CdPbTeO6 (P312)

This crystal was derived from CdGeTeO6 (P312; itself a constructed crystal) by replacing Ge by Pb.

How was it computed?
HSE06: hybrid DFT (our DFT code), gave the structure
r2SCAN: meta-GGA DFT (our DFT code), relaxed for itself
SevenNet-l3i5: machine-learned potential, relaxed for itself

Computing times, on virtual CPUs of a shared AMD EPYC server
Method | k-points | One run
HSE06 (our DFT code) | 6×6×5 | 92 s on 2 CPUs
HSE06 (VASP) | 3×3×3 | not given
r2SCAN (our DFT code) | 6×6×5 | 38 s on 1 CPU
LAK (VASP) | 6×6×5 | not given
r2SCAN0 (VASP) | 3×3×3 | not given
SevenNet-l3i5 | n/a | under 1 s on 1 CPU
One run is the wall time to compute the 9-atom cell from scratch, at fixed geometry with those k-points, plus any analysis of its bands, orbitals and charges, which differs between methods. Semilocal runs correct the energies, forces and stresses of HSE06 (VASP) and r2SCAN0 (VASP) for a coarse k-mesh, and a single run's time leaves them out.

Spin-orbit coupling is left out of the properties listed below, though the crystal holds Pb and Te.

Where are the atoms?
data_CdPbTeO6
_symmetry_space_group_name_H-M 'P312'
_symmetry_Int_Tables_number 149
_cell_length_a 5.393
_cell_length_b 5.393
_cell_length_c 4.819
_cell_angle_alpha 90
_cell_angle_beta 90
_cell_angle_gamma 120
loop_
_atom_site_label
_atom_site_fract_x
_atom_site_fract_y
_atom_site_fract_z
O1 0.6542 0.0308 0.2755
Pb1 0.3333 0.6667 0.5
Cd1 0 0 0
Te1 0.6667 0.3333 0.5

What does the calculation predict?
Property | Method and value
Band gap (eV) | HSE06 gives 2.28, r2SCAN gives 1.20
Formation energy (eV/atom) | HSE06 gives −0.937, r2SCAN gives −1.104, SevenNet-l3i5 gives −0.967
Volume per atom (Å³) | HSE06 gives 13.49, r2SCAN gives 13.47, SevenNet-l3i5 gives 14.17
Bulk modulus (GPa) | SevenNet-l3i5 gives 95

In HSE06 the gap is indirect; the conduction edge is mainly O s, Pb s and Cd s. r2SCAN0 typically makes a semiconductor's gap 0.7 eV too wide. The hybrid r2SCAN0 in the program VASP disagrees on the band gap, giving 3.45 eV. Local-orbital PBEsol in the program CP2K disagrees on the band gap, giving 0.18 eV.

What is known of its stability?
At 0 K, HSE06 finds no imaginary vibration at the zone centre.